Relaxed structures: Y2Ga3Al3

One point defect at a time was put into Y2Ga3Al3: Y-on-Al antisite; Al-on-Ga antisite; Y-on-Ga antisite. The perfect cell has 32 atoms. Its lattice was held, and the atoms relaxed.

A neutral Y-on-Al antisite in Y2Ga3Al3 (R-3m), 32-atom cell, relaxed in r2SCAN:
32
Lattice="-6.1912 0 0 3.0956 -5.3618 0 0 3.5745 18.5935" pbc="T T T"
Ga -2.648 -4.148 0.8
Ga -0.828 -0.995 0.8
Y 0.457 -3.838 1.108
Ga -4.386 -1.042 1.451
Y -2.149 -2.334 2.968
Al 1.199 -2.541 3.72
Y -0.239 0.138 3.656
Al -3.391 0.232 3.72
Al -3.368 -3.202 5.861
Al -4.698 -0.862 5.908
Al -2.007 -0.844 5.861
Y -0.323 -3.388 6.034
Ga -1.908 -2.473 8.167
Ga 1.473 -2.518 8.194
Ga -3.274 -0.017 8.194
Y -0.179 0.104 8.159
Ga -0.043 -1.782 10.503
Ga -4.669 0.928 10.503
Ga -1.578 0.911 10.537
Y -3.137 -1.763 10.625
Al -1.271 -0.8 12.784
Al 1.379 -0.796 12.811
Al 0.057 1.501 12.784
Y -3.039 1.754 12.876
Y -2.952 -1.87 14.967
Al 0.136 -1.67 15.094
Al -4.677 0.718 15.094
Al -1.247 0.72 15.091
Ga 1.695 -0.979 17.244
Ga -1.197 -0.917 17.253
Ga 0.195 1.495 17.253
Y -2.913 1.682 17.475

A neutral Y-on-Al antisite in Y2Ga3Al3 (R-3m), 32-atom cell, relaxed in PBEsol:
32
Lattice="-6.1235 0 0 3.0617 -5.3031 0 0 3.5354 18.5367" pbc="T T T"
Ga -2.658 -4.051 0.833
Ga -0.882 -0.976 0.833
Y 0.418 -3.777 1.08
Ga -4.325 -1.038 1.4
Y -2.127 -2.307 3.004
Y -0.22 0.127 3.616
Al 1.167 -2.536 3.685
Al -3.344 0.258 3.685
Al -3.314 -3.204 5.847
Al -1.944 -0.831 5.847
Al -4.65 -0.851 5.878
Y -0.3 -3.362 6.01
Y -0.159 0.092 8.144
Ga -1.808 -2.491 8.183
Ga 1.451 -2.519 8.176
Ga -3.216 0.003 8.176
Ga -0.047 -1.761 10.466
Ga -4.622 0.921 10.466
Ga -1.587 0.916 10.478
Y -3.11 -1.74 10.571
Al -1.285 -0.798 12.73
Al 0.048 1.512 12.73
Al 1.38 -0.796 12.767
Y -3.011 1.738 12.825
Y -2.922 -1.849 14.918
Al -1.254 0.724 15.046
Al 0.134 -1.673 15.057
Al -4.608 0.721 15.057
Ga 1.716 -0.991 17.213
Ga -1.231 -0.943 17.223
Ga 0.201 1.538 17.223
Y -2.877 1.661 17.418

A neutral Al-on-Ga antisite in Y2Ga3Al3 (R-3m), 32-atom cell, relaxed in r2SCAN:
32
Lattice="-6.1912 0 0 3.0956 -5.3618 0 0 3.5745 18.5935" pbc="T T T"
Ga -3.089 -3.565 1.196
Y 0.006 -3.578 1.208
Ga -4.627 -0.903 1.199
Ga -1.553 -0.904 1.196
Al -1.745 -2.567 3.477
Al 1.771 -2.567 3.477
Al -3.083 -0.25 3.477
Y 0.012 -0.007 3.576
Y 0.02 -3.586 5.704
Al -3.072 -3.346 5.822
Al -4.423 -1.021 5.805
Al -1.734 -1.028 5.822
Al -1.534 -2.689 8.132
Ga 1.588 -2.67 8.083
Ga -3.085 -0.04 8.083
Y 0.007 -0.004 8.09
Y -3.126 -1.77 10.527
Ga -0.033 -1.776 10.489
Ga -4.67 0.916 10.489
Ga -1.556 0.899 10.496
Al -1.353 -0.766 12.779
Al 1.319 -0.762 12.779
Al -0.013 1.555 12.779
Y -3.107 1.794 12.882
Y -3.108 -1.78 15.012
Al -0.011 -1.541 15.116
Al -4.862 0.78 15.116
Al -1.351 0.78 15.115
Ga -1.542 -0.883 17.395
Ga 1.531 -0.884 17.392
Y -3.101 1.79 17.385
Ga -0.006 1.777 17.395

A neutral Al-on-Ga antisite in Y2Ga3Al3 (R-3m), 32-atom cell, relaxed in PBEsol:
32
Lattice="-6.1235 0 0 3.0617 -5.3031 0 0 3.5354 18.5367" pbc="T T T"
Ga -3.057 -3.543 1.178
Y 0.005 -3.538 1.188
Ga -4.593 -0.884 1.18
Ga -1.522 -0.885 1.178
Al -1.705 -2.551 3.459
Al 1.727 -2.551 3.458
Al -3.051 -0.22 3.458
Y 0.01 -0.006 3.555
Y 0.018 -3.546 5.694
Al -3.042 -3.334 5.808
Al -4.398 -0.996 5.794
Al -1.695 -1.002 5.808
Al -1.503 -2.668 8.116
Ga 1.547 -2.653 8.077
Ga -3.053 -0.014 8.077
Y 0.005 -0.003 8.079
Ga -0.025 -1.767 10.449
Ga -4.606 0.905 10.449
Ga -1.553 0.897 10.45
Y -3.088 -1.753 10.48
Al -1.358 -0.771 12.735
Al 1.33 -0.768 12.735
Al -0.011 1.562 12.735
Y -3.072 1.774 12.832
Y -3.072 -1.762 14.976
Al -0.01 -1.552 15.076
Al -4.784 0.784 15.076
Al -1.357 0.783 15.076
Y -3.066 1.77 17.348
Ga -1.539 -0.884 17.355
Ga 1.532 -0.884 17.353
Ga -0.004 1.775 17.355

A neutral Y-on-Ga antisite in Y2Ga3Al3 (R-3m), 32-atom cell, relaxed in r2SCAN:
32
Lattice="-6.1912 0 0 3.0956 -5.3618 0 0 3.5745 18.5935" pbc="T T T"
Ga -3.052 -3.572 1.123
Ga -1.528 -0.933 1.123
Y 0.046 -3.601 1.192
Ga -4.538 -0.954 1.172
Al -1.635 -2.63 3.428
Al 1.892 -2.627 3.399
Al -2.97 -0.325 3.399
Y 0.105 -0.061 3.453
Y 0.244 -3.715 5.559
Al -4.344 -1.067 5.668
Al -2.822 -3.505 5.76
Al -1.471 -1.165 5.76
Ga 2.046 -2.663 7.842
Ga -2.862 -0.44 7.842
Y 0.068 -0.039 8.087
Y -0.75 -3.142 8.615
Y -3.384 -1.621 10.533
Ga -1.679 0.969 10.537
Ga -0.274 -1.347 10.756
Ga -5.162 0.911 10.756
Al 1.16 -0.67 12.888
Al -1.626 -0.649 12.857
Al -0.251 1.733 12.857
Y -3.324 1.919 12.865
Y -3.259 -1.693 15.086
Al -0.17 -1.458 15.134
Al -5.014 0.876 15.134
Al -1.497 0.864 15.12
Y -3.175 1.833 17.349
Ga -1.618 -0.837 17.417
Ga 1.399 -0.808 17.364
Ga -0.084 1.82 17.417

A neutral Y-on-Ga antisite in Y2Ga3Al3 (R-3m), 32-atom cell, relaxed in PBEsol:
32
Lattice="-6.1235 0 0 3.0617 -5.3031 0 0 3.5354 18.5367" pbc="T T T"
Ga -3.027 -3.544 1.119
Ga -4.535 -0.917 1.144
Ga -1.506 -0.91 1.119
Y 0.038 -3.557 1.173
Al -1.602 -2.61 3.416
Al 1.84 -2.601 3.382
Al -2.951 -0.293 3.382
Y 0.092 -0.053 3.442
Y 0.243 -3.676 5.555
Al -4.327 -1.037 5.664
Al -2.792 -3.487 5.754
Al -1.438 -1.142 5.754
Ga 2.005 -2.646 7.846
Ga -2.83 -0.413 7.846
Y 0.078 -0.045 8.079
Y -0.796 -3.076 8.543
Ga -1.698 0.98 10.449
Y -3.337 -1.609 10.492
Ga -0.263 -1.36 10.71
Ga -5.077 0.908 10.71
Al -1.62 -0.658 12.809
Al 1.181 -0.682 12.844
Al -0.24 1.732 12.809
Y -3.28 1.894 12.817
Y -3.21 -1.682 15.049
Al -0.154 -1.476 15.098
Al -4.923 0.871 15.098
Al -1.493 0.862 15.076
Ga 1.432 -0.827 17.342
Y -3.127 1.806 17.318
Ga -1.602 -0.844 17.374
Ga -0.069 1.809 17.374
